Relaxed structures: F-43m BN(110) on Pnna BiNbO4(010)

6 cells of BN(110) on 2 of BiNbO4(010), with [1-10] along [001]; the film is strained by +4.9% and −2.5% in the plane and −0.6% along its normal. The learned potential PET-MAD placed the film on the substrate, for up to three pairs of terminations. DFT then relaxed up to 6 Å on each side of the interface, with the rest of the substrate held and the rest of the film rigid, and the same atoms of each slab alone.

The interface (B66Bi16N66Nb16O64), relaxed in r2SCAN+rVV10:
228
Lattice="4.9798 0 0 0 11.3611 0 0 0 51.2" pbc="T T F"
Bi 3.579 4.158 6.829
Bi 3.579 9.838 6.829
O 4.368 2.336 7.404
O 4.368 8.016 7.404
O 0.292 5.044 7.548
O 0.292 10.724 7.548
O 2.464 0.698 8.607
O 2.586 3.715 8.624
O 2.464 6.378 8.607
O 2.586 9.396 8.624
Nb 3.707 1.892 9.173
Nb 3.707 7.573 9.173
Nb 1.115 4.854 9.288
Nb 1.115 10.535 9.288
O 0.068 3.488 9.928
O 0.068 9.169 9.928
O 4.965 0.695 9.956
O 4.965 6.376 9.956
O 2.889 2.359 10.943
O 2.889 8.04 10.943
O 2.036 5.189 11.044
O 2.036 10.87 11.044
Bi 1.369 1.42 12.138
Bi 3.611 4.26 12.138
Bi 1.369 7.101 12.138
Bi 3.611 9.941 12.138
O 2.907 0.469 13.291
O 2.073 3.31 13.291
O 2.907 6.15 13.291
O 2.073 8.99 13.291
O 0.025 2.041 14.386
O 4.955 4.881 14.386
O 0.025 7.722 14.386
O 4.955 10.562 14.386
Nb 3.735 0.859 15.056
Nb 1.245 3.699 15.056
Nb 3.735 6.54 15.056
Nb 1.245 9.38 15.056
O 2.465 2.041 15.726
O 2.515 4.881 15.726
O 2.465 7.722 15.726
O 2.515 10.562 15.726
O 4.563 0.469 16.82
O 0.417 3.31 16.82
O 4.563 6.15 16.82
O 0.417 8.99 16.82
Bi 1.121 1.42 17.974
Bi 3.859 4.26 17.974
Bi 1.121 7.101 17.974
Bi 3.859 9.941 17.974
O 4.563 2.371 19.128
O 0.417 5.211 19.128
O 4.563 8.052 19.128
O 0.417 10.892 19.128
O 2.465 0.799 20.222
O 2.515 3.639 20.222
O 2.465 6.48 20.222
O 2.515 9.32 20.222
Nb 3.735 1.981 20.892
Nb 1.245 4.821 20.892
Nb 3.735 7.662 20.892
Nb 1.245 10.502 20.892
O 0.025 0.799 21.562
O 4.955 3.639 21.562
O 0.025 6.48 21.562
O 4.955 9.32 21.562
O 2.907 2.371 22.656
O 2.073 5.211 22.656
O 2.907 8.052 22.656
O 2.073 10.892 22.656
Bi 1.369 1.42 23.81
Bi 3.611 4.26 23.81
Bi 1.369 7.101 23.81
Bi 3.611 9.941 23.81
O 2.94 0.474 24.927
O 2.954 6.171 24.903
O 2.082 3.327 25.012
O 2.073 9.037 25.023
O 0.123 1.913 26.043
O 4.767 4.674 26.086
O 0.142 7.603 26.071
O 4.764 10.345 26.128
Nb 3.884 0.7 26.679
Nb 3.888 6.381 26.665
Nb 1.239 3.645 26.827
Nb 1.256 9.332 26.85
O 2.564 2.022 27.306
O 2.573 7.715 27.278
O 2.229 5.13 27.411
O 2.225 10.82 27.488
O 4.579 6.133 28.447
O 4.607 0.469 28.458
O 0.646 3.085 28.513
O 0.684 8.759 28.562
Bi 1.509 6.806 28.939
Bi 1.504 1.154 28.978
N 0.584 3.243 31.845
N 3.073 3.243 31.841
N 0.579 7.017 31.841
N 3.069 7.018 31.844
N 0.593 10.816 31.831
N 3.078 10.809 31.83
B 1.828 2.55 32.041
B 4.318 2.552 32.03
B 4.311 6.319 32.034
B 1.835 10.117 32.025
B 4.326 10.12 32.014
B 1.827 6.322 32.056
B 0.585 0.486 32.996
B 3.078 0.483 32.992
N 1.833 1.389 33.02
N 4.319 1.394 33.015
B 0.578 4.269 33.001
B 3.066 4.268 33.001
N 1.822 5.176 33.024
N 4.311 5.174 33.023
B 0.583 8.064 33.001
B 3.074 8.059 33.001
N 1.83 8.968 33.019
N 4.317 8.969 33.014
B 1.827 2.382 34.347
B 4.32 2.381 34.347
N 0.583 3.32 34.343
N 3.075 3.317 34.343
B 1.823 6.165 34.35
B 4.313 6.167 34.347
N 0.58 7.106 34.339
N 3.066 7.104 34.344
B 1.826 9.96 34.349
B 4.316 9.96 34.346
N 0.581 10.895 34.337
N 3.071 10.894 34.337
B 0.576 0.478 35.594
B 3.066 0.478 35.594
N 1.821 1.425 35.594
N 4.311 1.425 35.594
B 0.576 4.265 35.594
B 3.066 4.265 35.594
N 1.821 5.212 35.594
N 4.311 5.212 35.594
B 0.576 8.052 35.594
B 3.066 8.052 35.594
N 1.821 8.999 35.594
N 4.311 8.999 35.594
B 1.821 2.372 36.863
B 4.311 2.372 36.863
N 0.576 3.318 36.863
N 3.066 3.318 36.863
B 1.821 6.159 36.863
B 4.311 6.159 36.863
N 0.576 7.105 36.863
N 3.066 7.105 36.863
B 1.821 9.945 36.863
B 4.311 9.945 36.863
N 0.576 10.892 36.863
N 3.066 10.892 36.863
B 0.576 0.478 38.131
B 3.066 0.478 38.131
N 1.821 1.425 38.131
N 4.311 1.425 38.131
B 0.576 4.265 38.131
B 3.066 4.265 38.131
N 1.821 5.212 38.131
N 4.311 5.212 38.131
B 0.576 8.052 38.131
B 3.066 8.052 38.131
N 1.821 8.999 38.131
N 4.311 8.999 38.131
B 1.821 2.372 39.4
B 4.311 2.372 39.4
N 0.576 3.318 39.4
N 3.066 3.318 39.4
B 1.821 6.159 39.4
B 4.311 6.159 39.4
N 0.576 7.105 39.4
N 3.066 7.105 39.4
B 1.821 9.945 39.4
B 4.311 9.945 39.4
N 0.576 10.892 39.4
N 3.066 10.892 39.4
B 0.576 0.478 40.668
B 3.066 0.478 40.668
N 1.821 1.425 40.668
N 4.311 1.425 40.668
B 0.576 4.265 40.668
B 3.066 4.265 40.668
N 1.821 5.212 40.668
N 4.311 5.212 40.668
B 0.576 8.052 40.668
B 3.066 8.052 40.668
N 1.821 8.999 40.668
N 4.311 8.999 40.668
B 1.822 2.378 41.907
B 4.311 2.378 41.907
N 0.575 3.319 41.921
N 3.065 3.319 41.921
B 1.822 6.165 41.907
B 4.311 6.165 41.907
N 0.575 7.106 41.921
N 3.065 7.106 41.921
B 1.822 9.952 41.907
B 4.311 9.952 41.907
N 0.575 10.893 41.921
N 3.065 10.893 41.921
N 1.82 1.395 43.238
N 4.31 1.395 43.238
N 1.82 5.182 43.238
N 4.31 5.182 43.238
N 1.82 8.969 43.238
N 4.31 8.969 43.238
B 0.575 0.485 43.252
B 3.065 0.485 43.252
B 0.575 4.272 43.252
B 3.065 4.272 43.252
B 0.575 8.059 43.252
B 3.065 8.059 43.252
B 1.82 2.562 44.211
B 4.31 2.562 44.211
B 1.82 6.349 44.211
B 4.31 6.349 44.211
B 1.82 10.136 44.211
B 4.31 10.136 44.211
N 0.575 3.248 44.423
N 3.065 3.248 44.423
N 0.575 7.035 44.423
N 3.065 7.035 44.423
N 0.575 10.822 44.423
N 3.065 10.822 44.423
